Relaxed structures: K2RuI6

Superlattices of K2RuI6 and Cs2RuI6 were built with (111) interfaces. Each has n planes of K and then n of Cs, and n was varied. Indices refer to the conventional cell of the ordered crystal (Fm-3m). Each stands free: its atoms and lattice relaxed, so the two kinds of layer share one in-plane lattice. The two pure crystals are given unstrained, in the same structure.

K2RuI6 (Fm-3m), spin-polarized, unstable to distortion according to a learned potential, relaxed in PBEsol (VASP):
{"group": "Fm-3m", "cell": {"a": 10.933}, "sites": [["I", "24e", 0, 0, 0.2442], ["K", "8c", 0.25, 0.25, 0.25], ["Ru", "4a", 0, 0, 0]]}

Cs2RuI6 (Fm-3m), spin-polarized, relaxed in PBEsol (VASP):
{"group": "Fm-3m", "cell": {"a": 11.169}, "sites": [["Cs", "8c", 0.25, 0.25, 0.25], ["I", "24e", 0, 0, 0.2402], ["Ru", "4a", 0, 0, 0]]}
